Relaxed structures: I41/a CaMoO4(112) on I41/a CaWO4(112)

1 cell of CaMoO4(112) on 1 of CaWO4(112), with [11-1] along [11-1]; the film is strained by +0.2% and −0.2% in the plane and +0.4% along its normal. The learned potential PET-MAD placed the film on the substrate, for up to three pairs of terminations. DFT then relaxed up to 6 Å on each side of the interface, with the rest of the substrate held and the rest of the film rigid, and the same atoms of each slab alone.

The interface (24 Ca, 12 Mo, 96 O and 12 W atoms), relaxed in r2SCAN+rVV10:
144
Lattice="6.732 0 0 0 7.3846 0 0 0 51.2" pbc="T T F"
O 0.196 5.688 6.861
O 3.907 5.942 7.784
O 1.712 0.399 7.993
O 4.315 1.527 8.17
W 0.002 5.483 8.547
W 3.347 0.044 8.566
Ca 6.627 1.698 8.734
Ca 3.489 3.776 8.693
O 5.79 3.942 8.74
O 1.61 5.08 9.258
O 6.029 6.965 9.353
O 2.004 2.258 9.927
O 3.331 7.13 10.353
O 5.972 2.203 10.907
O 3.791 4.058 10.996
O 6.373 5.136 11.43
W 2.013 1.849 11.67
W 5.383 3.684 11.715
Ca 2.003 5.554 11.653
Ca 5.35 7.351 11.67
O 1.012 0.387 11.915
O 3.624 1.552 12.386
O 1.362 3.298 12.49
O 4.035 5.851 13.027
O 5.352 3.38 13.47
O 1.303 5.915 13.995
O 5.765 0.312 14.1
O 1.646 1.469 14.517
W 0.657 0 14.792
Ca 4.023 1.846 14.792
Ca 0.657 3.692 14.792
W 4.023 5.538 14.792
O 3.034 4.069 15.068
O 5.646 5.226 15.484
O 3.376 7.008 15.589
O 6.06 2.158 16.115
O 0.645 7.072 16.557
O 3.328 2.223 17.082
O 1.058 4.004 17.187
O 3.671 5.162 17.604
Ca 2.682 0 17.88
W 6.048 1.846 17.88
W 2.682 3.692 17.88
Ca 6.048 5.538 17.88
O 5.059 0.377 18.155
O 0.939 1.534 18.572
O 5.401 3.315 18.677
O 1.353 5.851 19.202
O 2.67 3.38 19.645
O 5.339 5.917 20.168
O 3.079 0.316 20.279
O 5.684 1.469 20.697
W 4.699 0 20.968
Ca 1.33 1.849 20.971
Ca 4.695 3.695 20.973
W 1.328 5.54 20.965
O 0.34 4.075 21.236
O 2.942 5.224 21.665
O 0.681 7.005 21.762
O 3.356 2.17 22.297
O 4.68 7.069 22.728
O 0.61 2.227 23.254
O 5.085 4.015 23.374
O 0.955 5.165 23.793
Ca 6.704 0.004 24.061
W 3.331 1.852 24.057
W 6.705 3.693 24.059
Ca 3.332 5.545 24.062
O 2.346 0.383 24.315
O 4.946 1.531 24.755
O 2.682 3.314 24.859
O 5.355 5.872 25.399
O 6.684 3.372 25.816
O 2.592 5.93 26.343
O 0.369 0.339 26.457
O 2.957 1.468 26.884
Mo 1.973 0.007 27.14
Ca 1.964 3.701 27.15
Mo 5.328 5.546 27.147
Ca 5.336 1.857 27.151
O 4.343 4.088 27.393
O 0.195 5.218 27.844
O 4.696 7.003 27.946
O 0.613 2.197 28.487
O 1.948 7.069 28.886
O 4.586 2.251 29.434
O 2.36 4.032 29.539
O 4.951 5.156 29.983
Ca 3.962 0.01 30.231
Mo 0.593 1.859 30.231
Mo 3.959 3.705 30.239
Ca 0.598 5.552 30.231
O 6.338 0.403 30.465
O 2.194 1.524 30.924
O 6.699 3.31 31.046
O 2.622 5.874 31.547
O 3.939 3.375 31.988
O 6.593 5.964 32.5
O 4.346 0.333 32.622
O 0.231 1.438 33.078
Mo 5.949 0.006 33.331
Ca 2.6 1.854 33.316
Ca 5.969 3.699 33.315
Mo 2.62 5.548 33.301
O 1.606 4.118 33.561
O 4.223 5.22 34.009
O 1.98 6.975 34.135
O 4.629 2.181 34.644
O 5.946 7.067 35.085
O 1.867 2.272 35.597
O 6.352 4.025 35.719
O 2.237 5.13 36.175
Ca 1.243 0.007 36.412
Mo 4.626 1.855 36.398
Mo 1.223 3.698 36.428
Ca 4.607 5.547 36.413
O 3.612 0.425 36.658
O 6.229 1.528 37.106
O 3.987 3.283 37.232
O 6.635 5.874 37.741
O 1.221 3.375 38.182
O 3.88 5.945 38.7
O 1.647 0.317 38.815
O 4.239 1.448 39.319
Ca 6.635 1.885 39.53
Ca 3.242 3.669 39.549
Mo 6.603 5.552 39.482
Mo 3.24 7.379 39.533
O 5.608 4.114 39.761
O 1.455 5.179 40.196
O 6.025 7.027 40.287
O 1.903 2.116 40.872
O 3.243 6.968 41.267
O 5.924 2.286 41.842
O 3.632 4.163 41.938
Ca 5.344 0.151 42.446
O 6.184 5.291 42.471
Ca 1.749 5.46 42.49
Mo 1.899 1.799 42.645
Mo 5.231 3.76 42.645
O 0.916 0.331 43.024
O 3.516 1.429 43.218
O 1.351 3.27 43.431
O 5.036 3.547 44.31

The strained slab of I41/a CaMoO4(112) alone (12 Ca, 12 Mo and 48 O atoms), relaxed in r2SCAN+rVV10:
72
Lattice="6.732 0 0 0 7.3846 0 0 0 32" pbc="T T F"
O 5.502 5.696 6.568
O 2.468 5.986 7.45
O 0.286 0.421 7.66
O 2.885 1.531 7.858
Mo 1.902 0.063 8.239
Mo 5.308 5.492 8.236
Ca 5.195 1.714 8.41
Ca 2.059 3.788 8.371
O 4.353 3.962 8.419
O 0.178 5.082 8.938
O 4.624 6.971 9.039
O 0.574 2.27 9.601
O 1.899 7.129 10.011
O 4.529 2.216 10.579
O 2.357 4.059 10.672
O 4.935 5.133 11.097
Mo 0.575 1.865 11.336
Ca 0.57 5.57 11.32
Ca 3.911 7.362 11.337
Mo 3.945 3.693 11.38
O 6.309 0.413 11.562
O 2.17 1.551 12.053
O 6.661 3.299 12.167
O 2.593 5.874 12.681
O 3.91 3.375 13.123
O 6.564 5.964 13.634
O 4.317 0.333 13.756
O 0.202 1.438 14.212
Ca 5.94 3.699 14.45
Mo 2.591 5.548 14.435
Mo 5.92 0.006 14.466
Ca 2.571 1.855 14.45
O 1.577 4.118 14.695
O 4.194 5.221 15.143
O 1.952 6.976 15.269
O 4.6 2.182 15.778
O 5.917 7.068 16.22
O 1.838 2.272 16.731
O 6.324 4.025 16.853
O 2.208 5.131 17.309
Ca 1.214 0.007 17.547
Mo 4.598 1.856 17.532
Ca 4.578 5.547 17.547
Mo 1.195 3.699 17.563
O 3.584 0.426 17.793
O 6.2 1.528 18.24
O 3.958 3.283 18.366
O 6.607 5.874 18.875
O 1.192 3.375 19.317
O 3.851 5.945 19.834
O 1.618 0.318 19.949
O 4.21 1.449 20.453
Mo 6.574 5.552 20.616
Ca 6.606 1.885 20.665
Ca 3.213 3.669 20.684
Mo 3.211 7.379 20.667
O 5.579 4.115 20.896
O 1.426 5.18 21.33
O 5.996 7.027 21.421
O 1.874 2.116 22.007
O 3.214 6.968 22.401
O 5.895 2.287 22.977
O 3.603 4.163 23.072
Ca 5.315 0.151 23.581
O 6.155 5.291 23.605
Ca 1.72 5.461 23.625
Mo 1.87 1.799 23.78
Mo 5.202 3.76 23.78
O 0.887 0.332 24.158
O 3.487 1.429 24.352
O 1.323 3.27 24.565
O 5.007 3.547 25.445
